Relaxed point defects in Y2Ta2HfGe4 (P21)

Each is one defect in a periodic cell, named by the atoms that it adds and removes. Nearby atoms may have rearranged, and its site needn't be the most stable one. Unless it was free, the lattice is the bulk crystal's, which may come from another functional.

One Y vacancy (Ge24Hf6Ta12Y11), relaxed in r2SCAN:
53
Lattice="2.3444 7.199 -6.6397 7.1994 -7.199 0.0349 -4.855 -7.199 -6.6746" pbc="T T T"
Ge 1.465 -3.855 -12.528
Ta 4.096 -3.593 -11.586
Y 1.716 -1.235 -11.214
Ge 3.85 -6.25 -10.736
Ge -0.429 -3.332 -10.68
Ta 1.776 -4.875 -9.954
Ta -1.957 -1.279 -10.023
Ge 0.259 -6.936 -9.28
Ge 0.25 0.258 -9.305
Ge 3.183 -9.85 -9.192
Ge 3.153 -2.659 -9.194
Y -1.872 -4.82 -8.742
Y 5.313 -4.801 -8.73
Ta 2.917 -7.184 -8.34
Ta 2.918 -0.001 -8.323
Y 0.542 -9.575 -7.902
Y 0.521 -2.359 -7.874
Y 7.728 -2.373 -7.893
Ge 5.558 -7.422 -7.501
Ge 2.715 -11.728 -7.387
Ge -1.643 -7.439 -7.421
Ge 2.695 -4.548 -7.379
Ge 5.587 -0.236 -7.4
Ge 2.679 2.65 -7.408
Hf 0.558 -5.924 -6.657
Hf 0.553 1.221 -6.651
Hf 7.784 1.261 -6.675
Hf 4.17 -9.503 -6.582
Hf 4.114 -2.32 -6.605
Hf 4.109 4.847 -6.641
Ge 2.011 -8.143 -5.872
Ge 9.194 -0.954 -5.862
Ge 6.321 -3.857 -5.84
Ge -0.862 -3.77 -5.796
Ge 1.967 -0.954 -5.821
Y -3.039 -5.96 -5.391
Y 4.217 -6.031 -5.377
Y 4.145 1.222 -5.363
Ta 1.768 -3.592 -4.926
Ta 1.761 3.599 -4.949
Y 6.577 -1.238 -4.533
Ge 1.524 -6.254 -4.077
Ge 1.501 0.935 -4.069
Ge 4.448 -10.501 -3.992
Ge 4.426 -3.347 -3.994
Ta 2.885 -8.478 -3.286
Ta -0.56 -4.903 -3.313
Ta 2.895 -1.29 -3.295
Ta 6.628 -4.868 -3.249
Ge 5.209 -7.045 -2.749
Ge 0.734 -2.586 -2.662
Y 2.975 -4.837 -2.069
Ta 0.576 0.008 -1.707

One Hf vacancy (Ge24Hf5Ta12Y12), relaxed in r2SCAN:
53
Lattice="2.3444 7.199 -6.6397 7.1994 -7.199 0.0349 -4.855 -7.199 -6.6746" pbc="T T T"
Ge 1.479 -3.837 -12.518
Ta 4.11 -3.591 -11.569
Y 1.748 -1.214 -11.213
Ge 3.831 -6.239 -10.747
Ge -0.429 -3.314 -10.65
Ta 1.758 -4.864 -9.956
Ta -1.97 -1.246 -10.025
Ge 0.259 -6.922 -9.287
Ge 0.255 0.277 -9.269
Ge 3.192 -9.823 -9.169
Ge 3.17 -2.661 -9.204
Y -1.882 -4.81 -8.72
Y 5.319 -4.837 -8.733
Ta 2.95 -7.183 -8.357
Ta 2.93 0.002 -8.33
Y 0.556 -9.551 -7.885
Y 0.558 -2.37 -7.903
Y 7.745 -2.37 -7.882
Ge 5.521 -7.572 -7.452
Ge 2.736 -11.68 -7.371
Ge -1.62 -7.448 -7.42
Ge 2.691 -4.547 -7.405
Ge 5.582 -0.238 -7.384
Ge 2.673 2.641 -7.399
Hf 0.548 1.215 -6.657
Hf 7.801 1.296 -6.679
Hf 0.575 -5.932 -6.649
Hf 4.133 -2.342 -6.614
Hf 4.117 4.859 -6.609
Ge 2.243 -8.24 -5.915
Ge 6.336 -3.858 -5.851
Ge -0.874 -3.836 -5.861
Ge 2.02 -0.955 -5.863
Ge 9.194 -0.939 -5.859
Y -3.05 -5.987 -5.403
Y 4.174 -5.956 -5.395
Y 4.157 1.239 -5.37
Ta 1.787 -3.599 -4.933
Ta 1.756 3.6 -4.939
Y -0.637 -1.254 -4.587
Y 6.576 -1.231 -4.536
Ge 1.527 -6.301 -4.109
Ge 1.512 0.948 -4.061
Ge 4.441 -10.527 -4.012
Ge 4.436 -3.335 -3.985
Ta 2.907 -8.495 -3.284
Ta -0.539 -4.874 -3.345
Ta 6.657 -4.839 -3.251
Ta 2.916 -1.276 -3.302
Ge 5.126 -6.924 -2.639
Ge 0.83 -2.651 -2.566
Y 2.962 -4.835 -2.076
Ta 0.594 0.003 -1.694

One Ta vacancy (Ge24Hf6Ta11Y12), relaxed in r2SCAN:
53
Lattice="2.3444 7.199 -6.6397 7.1994 -7.199 0.0349 -4.855 -7.199 -6.6746" pbc="T T T"
Ge 1.476 -3.842 -12.531
Ta 4.097 -3.607 -11.576
Y 1.709 -1.232 -11.203
Ge 3.836 -6.28 -10.697
Ge -0.425 -3.327 -10.64
Ta 1.763 -4.858 -9.97
Ta -1.936 -1.308 -9.97
Ge 0.163 -6.88 -9.344
Ge 0.272 0.256 -9.28
Ge 3.202 -9.921 -9.206
Ge 3.162 -2.642 -9.194
Y 5.292 -4.862 -8.707
Y -1.908 -4.847 -8.738
Ta 2.935 0.011 -8.327
Y 0.545 -9.552 -7.905
Y 0.556 -2.357 -7.904
Y 7.731 -2.372 -7.863
Ge 2.69 -11.754 -7.4
Ge 5.661 -7.479 -7.371
Ge -1.631 -7.443 -7.423
Ge 2.674 -4.469 -7.416
Ge 5.573 -0.238 -7.374
Ge 2.692 2.661 -7.411
Hf 0.625 -5.956 -6.743
Hf 0.581 1.27 -6.672
Hf 4.118 -9.51 -6.648
Hf 4.125 -2.325 -6.6
Hf 7.782 1.258 -6.638
Hf 4.118 4.862 -6.603
Ge -0.878 -3.882 -5.914
Ge 2.016 -0.934 -5.865
Ge 2 -8.165 -5.815
Ge 6.328 -3.828 -5.826
Ge 9.19 -0.946 -5.835
Y -3.056 -5.978 -5.405
Y 4.147 -5.978 -5.393
Y 4.144 1.242 -5.375
Ta 1.752 -3.597 -4.958
Ta 1.779 3.602 -4.945
Y -0.628 -1.25 -4.588
Y 6.597 -1.208 -4.465
Ge 1.514 -6.255 -4.082
Ge 1.495 0.935 -4.084
Ge 4.403 -10.535 -4.005
Ge 4.422 -3.34 -4.001
Ta 2.888 -8.48 -3.282
Ta -0.573 -4.879 -3.335
Ta 6.624 -4.894 -3.288
Ta 2.896 -1.274 -3.304
Ge 5.11 -6.943 -2.622
Ge 0.822 -2.665 -2.569
Y 2.973 -4.833 -2.081
Ta 0.58 -0.008 -1.694

One Ge vacancy (Ge23Hf6Ta12Y12), relaxed in r2SCAN:
53
Lattice="2.3444 7.199 -6.6397 7.1994 -7.199 0.0349 -4.855 -7.199 -6.6746" pbc="T T T"
Ge 1.47 -3.838 -12.531
Ta 4.084 -3.596 -11.589
Y 1.714 -1.204 -11.212
Ge 3.841 -6.254 -10.709
Ge -0.425 -3.32 -10.688
Ta 1.763 -4.868 -9.961
Ta -1.947 -1.272 -9.995
Ge 0.267 -6.918 -9.254
Ge 0.268 0.272 -9.283
Ge 3.171 -9.854 -9.206
Ge 3.162 -2.667 -9.199
Y -1.91 -4.843 -8.84
Y 5.305 -4.844 -8.698
Ta 2.914 -7.19 -8.313
Ta 2.924 -0.004 -8.336
Y 0.539 -9.553 -7.9
Y 0.531 -2.409 -7.901
Y 7.735 -2.371 -7.88
Ge 2.7 -11.764 -7.415
Ge 5.568 -7.507 -7.371
Ge -1.643 -7.397 -7.414
Ge 2.675 -4.552 -7.383
Ge 5.57 -0.249 -7.393
Ge 2.687 2.646 -7.441
Hf 0.582 1.238 -6.682
Hf 4.069 -9.569 -6.579
Hf 0.493 -5.817 -6.582
Hf 4.14 -2.348 -6.613
Hf 7.767 1.255 -6.648
Hf 4.121 4.871 -6.624
Ge 1.982 -8.104 -5.874
Ge 6.337 -3.856 -5.859
Ge 2.004 -0.984 -5.875
Ge 9.195 -0.952 -5.843
Y -3.065 -5.958 -5.393
Y 4.164 -5.979 -5.362
Y 4.145 1.229 -5.388
Ta 1.759 3.594 -4.96
Ta 1.83 -3.593 -4.921
Y -0.63 -1.335 -4.604
Y 6.57 -1.226 -4.528
Ge 1.491 0.906 -4.107
Ge 4.434 -10.541 -4.019
Ge 1.534 -6.243 -4.049
Ge 4.442 -3.334 -3.993
Ta -0.56 -4.83 -3.409
Ta 2.89 -8.486 -3.296
Ta 6.637 -4.879 -3.299
Ta 2.925 -1.266 -3.296
Ge 5.135 -6.961 -2.649
Ge 0.845 -2.657 -2.575
Y 2.994 -4.826 -2.061
Ta 0.577 -0.006 -1.705
